Relaxed point defects in BaZn3S4 (P3121)

Each is one defect in a periodic cell, named by the atoms that it adds and removes. Nearby atoms may have rearranged, and its site needn't be the most stable one. Unless it was free, the lattice is the bulk crystal's, which may come from another functional.

P in place of one S atom (Ba9PS35Zn27, charge -1), relaxed in r2SCAN+rVV10:
72
Lattice="9.4995 5.4845 0 0 10.969 0 0 0 15.4369" pbc="T T T"
S 1.421 6.102 0.018
S 7.75 6.108 0.016
Zn 5.426 9.409 0.007
S 4.595 11.585 0.006
Zn 5.698 5.89 1.231
Zn 2.544 11.361 1.211
Zn 8.87 11.373 1.224
S 1.709 2.512 1.749
S 8.034 13.481 1.746
S 4.883 8.005 1.787
Ba 1.76 7.936 2.581
Ba 8.078 7.938 2.573
Ba 4.911 13.393 2.587
S 3.27 10.744 3.35
S 0.133 5.262 3.376
S 6.47 5.255 3.378
Zn 1.555 3.482 3.925
Zn 7.889 14.444 3.918
Zn 4.69 9.014 3.981
S 0.305 1.819 5.084
S 3.515 3.676 5.133
Zn 4.951 5.489 5.146
S 3.495 7.3 5.126
S 0.341 9.15 5.128
S 6.688 9.163 5.148
Zn 8.123 10.996 5.147
S 6.669 12.806 5.104
Zn 1.807 10.979 5.23
Zn 1.553 7.516 6.389
Zn 7.886 7.499 6.354
Zn 4.698 12.9 6.37
S 0.156 5.703 6.899
S 6.481 5.722 6.904
P 3.367 11.129 6.882
Ba 1.779 2.963 7.71
Ba 4.923 8.517 7.745
Ba 8.079 14.008 7.704
S 4.902 3.013 8.532
S 8.064 8.459 8.525
S 1.694 8.446 8.553
Zn 2.576 10.63 8.977
Zn 8.908 10.564 9.049
Zn 5.715 5.103 9.073
S 1.437 4.863 10.275
S 7.759 4.883 10.286
S 4.577 6.678 10.339
Zn 2.277 7.029 10.288
Zn 8.627 7.044 10.294
S 4.591 10.362 10.328
S 7.743 12.157 10.296
Zn 5.433 12.531 10.276
S 1.406 1.181 10.355
Zn 2.228 3.076 11.51
Zn 5.409 8.584 11.525
Zn 8.566 14.048 11.488
S 4.479 2.755 12.059
S 1.308 8.216 12.059
S 7.652 8.227 12.059
Ba 9.156 10.964 12.849
Ba 5.987 5.477 12.857
Ba 2.816 10.961 12.856
S 1.31 2.739 13.676
S 4.475 8.203 13.684
S 7.649 13.708 13.661
Zn 2.228 7.884 14.214
Zn 8.567 7.894 14.219
Zn 5.41 13.366 14.209
Zn 2.27 3.939 15.434
S 4.571 4.277 15.432
S 1.391 9.765 15.413
S 7.727 9.777 15.418
Zn 8.595 14.912 15.43

P in place of one S atom (Ba9PS35Zn27, charge +1), loosely relaxed in r2SCAN+rVV10:
72
Lattice="9.4995 5.4845 0 0 10.969 0 0 0 15.4369" pbc="T T T"
S 7.722 6.096 0.011
S 1.388 9.754 -0.001
S 1.427 6.107 0.068
Zn 5.63 5.916 1.158
Zn 2.571 11.346 1.165
Zn 8.871 11.347 1.227
S 1.686 2.459 1.669
S 4.809 8.005 1.757
S 8.057 13.485 1.786
Ba 8.044 7.908 2.538
Ba 4.947 13.406 2.516
Ba 1.678 8.004 2.64
S 6.279 5.298 3.348
S 3.437 10.724 3.322
S 0.157 5.185 3.395
Zn 1.656 3.445 3.718
Zn 7.778 14.609 3.849
Zn 4.812 8.946 3.916
S 0.109 9.907 5.029
P 0.152 1.156 5.069
S 3.435 3.585 5.143
Zn 4.826 5.487 5.147
Zn 8.125 10.958 5.124
S 6.75 12.84 5.095
S 3.422 7.348 5.154
S 6.725 9.107 5.183
Zn 2.282 11.262 5.171
Zn 7.898 7.341 6.424
Zn 4.857 13.033 6.411
Zn 1.785 7.23 6.683
S 0.139 5.708 6.915
S 6.329 5.696 6.927
S 3.545 11.2 7.01
Ba 1.711 2.935 7.719
Ba 8.151 14.087 7.689
Ba 4.991 8.516 7.768
S 4.859 2.994 8.55
S 8.07 8.44 8.525
S 1.723 8.497 8.571
Zn 5.676 5.076 9.118
Zn 2.628 10.58 9.134
Zn 8.879 10.557 9.092
S 1.436 4.862 10.248
S 1.413 1.171 10.32
S 7.745 4.877 10.283
S 4.561 6.689 10.338
Zn 2.276 7.027 10.348
Zn 8.609 7.025 10.306
S 4.636 10.354 10.33
S 7.758 12.191 10.273
Zn 5.463 12.528 10.295
Zn 2.234 3.084 11.504
Zn 8.565 14.06 11.517
Zn 5.412 8.555 11.556
S 4.479 2.748 12.036
S 1.31 8.23 12.071
S 7.656 8.233 12.052
Ba 5.981 5.474 12.86
Ba 2.818 10.961 12.877
Ba 9.161 10.971 12.856
S 1.301 2.737 13.647
S 4.473 8.199 13.693
S 7.649 13.698 13.669
Zn 2.229 7.877 14.234
Zn 8.56 7.879 14.211
Zn 5.409 13.363 14.178
Zn 2.273 3.949 15.374
S 4.557 4.268 15.391
Zn 5.429 9.414 15.432
S 7.725 9.77 15.413
S 4.61 11.583 15.43
Zn 8.583 14.91 15.434

P in place of one S atom (Ba9PS35Zn27, charge +3), loosely relaxed in r2SCAN+rVV10:
72
Lattice="9.4995 5.4845 0 0 10.969 0 0 0 15.4369" pbc="T T T"
Zn 8.659 14.966 -0.001
S 4.713 11.652 0.086
Zn 5.744 5.931 1.158
Zn 8.896 11.449 1.211
Zn 2.609 11.454 1.191
S 1.757 2.576 1.723
S 4.907 8.033 1.723
S 8.128 13.578 1.794
Ba 1.84 7.97 2.496
Ba 8.118 7.977 2.508
Ba 4.936 13.544 2.537
S 6.474 5.341 3.359
S 0.184 5.368 3.392
S 3.45 10.804 3.384
Zn 1.547 3.551 3.823
Zn 4.844 8.987 3.848
Zn 7.824 14.539 3.92
S 0.336 1.852 5.007
Zn 1.967 11.191 4.962
Zn 4.958 5.574 5.083
S 3.547 7.385 5.091
Zn 8.156 10.931 5.141
S 6.704 12.796 5.055
S 3.442 3.79 5.152
S 6.726 9.131 5.155
S 0.387 9.152 5.187
Zn 1.563 7.161 6.113
Zn 5.019 13.594 6.277
Zn 7.909 7.398 6.35
S 0.128 5.649 6.944
S 6.438 5.657 6.889
P 1.044 10.374 6.95
Ba 1.725 2.901 7.705
Ba 4.96 8.605 7.681
Ba 8.076 13.899 7.77
S 1.776 8.733 8.143
S 4.819 2.892 8.508
S 8.065 8.39 8.509
Zn 5.702 5.022 9.058
Zn 8.817 10.489 9.122
Zn 2.208 9.944 10.092
S 7.744 4.843 10.244
S 4.606 6.707 10.234
S 1.433 1.124 10.321
S 1.401 4.771 10.28
Zn 8.646 6.986 10.301
S 4.521 10.295 10.286
S 7.697 12.098 10.319
Zn 5.401 12.448 10.326
Zn 2.429 6.705 10.683
Zn 5.472 8.612 11.521
Zn 8.501 14.03 11.477
Zn 2.243 3.023 11.555
S 1.385 8.394 11.811
S 4.526 2.775 12.026
S 7.69 8.222 12.029
Ba 6.048 5.512 12.843
Ba 9.126 10.956 12.861
Ba 2.973 11.099 13.018
S 1.339 2.769 13.684
S 4.534 8.271 13.657
S 7.736 13.731 13.667
Zn 8.605 7.911 14.21
Zn 5.486 13.419 14.209
Zn 2.35 7.97 14.268
Zn 2.316 4.018 15.387
S 4.606 4.338 15.366
S 7.797 6.135 15.433
S 1.435 6.178 15.367
Zn 5.505 9.472 15.432
S 1.462 9.836 15.411
S 7.79 9.815 15.424

P in place of one S atom (Ba9PS35Zn27, atomic moments summing to 0.5 μB), relaxed in r2SCAN+rVV10:
72
Lattice="9.4995 5.4845 0 0 10.969 0 0 0 15.4369" pbc="T T T"
Zn 2.273 3.942 0
S 1.42 6.102 0.008
S 7.762 6.108 0.018
Zn 5.429 9.411 -0.001
S 4.597 11.583 0.018
Zn 5.72 5.867 1.231
Zn 2.548 11.358 1.226
Zn 8.871 11.377 1.218
S 1.709 2.501 1.745
S 4.884 7.982 1.763
S 8.044 13.487 1.755
Ba 8.055 7.992 2.534
Ba 1.769 7.914 2.573
Ba 4.925 13.405 2.577
S 0.138 5.266 3.369
S 6.492 5.264 3.4
S 3.323 10.733 3.384
Zn 1.509 3.435 3.911
Zn 4.736 8.97 3.924
Zn 7.899 14.438 3.921
P 0.36 1.765 5.144
S 3.5 3.655 5.145
Zn 4.952 5.489 5.144
S 3.5 7.3 5.121
S 0.367 9.134 5.134
Zn 8.134 10.967 5.141
S 6.674 12.784 5.122
S 6.68 9.157 5.155
Zn 1.842 10.97 5.181
Zn 1.552 7.477 6.363
Zn 7.91 7.47 6.374
Zn 4.732 12.982 6.364
S 0.147 5.7 6.915
S 6.452 5.718 6.921
S 3.362 11.191 6.933
Ba 4.928 8.501 7.724
Ba 8.099 14.019 7.706
Ba 1.795 3.056 7.772
S 4.891 2.987 8.528
S 1.723 8.461 8.521
S 8.048 8.457 8.532
Zn 5.711 5.096 9.078
Zn 2.56 10.565 9.076
Zn 8.874 10.569 9.069
S 1.412 1.19 10.313
S 1.422 4.876 10.288
S 7.753 4.878 10.289
S 4.567 6.677 10.325
Zn 2.272 7.043 10.292
Zn 8.614 7.034 10.293
S 4.596 10.36 10.293
S 7.737 12.17 10.302
Zn 5.44 12.528 10.291
Zn 2.237 3.086 11.518
Zn 5.411 8.57 11.514
Zn 8.565 14.057 11.511
S 1.313 8.238 12.048
S 4.486 2.752 12.054
S 7.654 8.23 12.052
Ba 9.155 10.971 12.849
Ba 5.985 5.484 12.867
Ba 2.82 10.97 12.864
S 1.316 2.746 13.668
S 4.479 8.221 13.669
S 7.653 13.71 13.67
Zn 2.235 7.881 14.207
Zn 8.571 7.894 14.215
Zn 5.415 13.366 14.216
S 4.574 4.276 15.429
S 1.41 9.759 15.424
S 7.727 9.782 15.406
Zn 8.611 14.913 15.434

P in place of one S atom (Ba9PS35Zn27, charge +2, atomic moments summing to 0.5 μB), relaxed in r2SCAN+rVV10:
72
Lattice="9.4995 5.4845 0 0 10.969 0 0 0 15.4369" pbc="T T T"
Zn 2.273 4.061 0.01
S 7.756 6.123 0.047
S 4.559 11.638 0.042
Zn 2.288 11.814 0.574
Zn 5.701 5.917 1.221
Zn 8.856 11.405 1.21
S 8.05 13.519 1.719
S 1.715 2.625 1.807
S 4.867 8.06 1.78
Ba 1.777 7.978 2.531
Ba 4.92 13.468 2.543
Ba 8.085 7.98 2.573
S 0.156 5.31 3.383
S 6.466 5.305 3.378
Zn 7.876 14.496 3.842
S 3.567 10.829 3.911
Zn 1.556 3.565 3.986
Zn 4.832 8.83 3.976
S 6.754 12.816 5.031
S 3.498 7.238 5.096
S 0.316 9.043 5.103
Zn 8.144 10.972 5.142
S 0.286 1.898 5.165
S 3.516 3.665 5.177
Zn 4.988 5.465 5.151
S 6.708 9.147 5.234
Zn 1.39 10.948 5.365
P 3.573 11.126 6.01
Zn 1.547 7.376 6.293
Zn 4.892 13.066 6.308
Zn 7.856 7.485 6.433
S 0.133 5.666 6.935
S 6.477 5.674 6.92
Ba 4.899 8.398 7.747
Ba 8.087 13.952 7.715
Ba 1.769 3.051 7.752
S 4.867 2.891 8.49
S 1.729 8.358 8.469
S 8.032 8.429 8.573
Zn 5.707 5.029 9.067
Zn 8.845 10.525 9.114
Zn 2.321 10.166 9.647
S 4.577 10.302 10.216
S 1.417 1.16 10.288
S 1.391 4.801 10.346
S 7.751 4.848 10.254
S 4.565 6.611 10.327
Zn 2.275 6.927 10.285
Zn 8.612 6.995 10.31
S 7.715 12.133 10.321
Zn 5.425 12.49 10.293
Zn 5.417 8.531 11.5
Zn 8.549 14.048 11.494
Zn 2.223 3.042 11.599
S 4.486 2.737 12.039
S 1.341 8.298 11.95
S 7.665 8.213 12.061
Ba 2.949 10.96 12.844
Ba 6.022 5.481 12.865
Ba 9.113 10.973 12.873
S 4.491 8.238 13.669
S 7.656 13.722 13.653
S 1.346 2.644 13.786
Zn 2.232 7.933 14.136
Zn 8.547 7.892 14.235
Zn 5.415 13.396 14.209
S 4.566 4.327 15.406
S 1.395 6.183 15.405
Zn 5.422 9.457 15.432
S 1.411 9.814 15.41
S 7.717 9.801 15.421
Zn 8.611 14.942 15.397
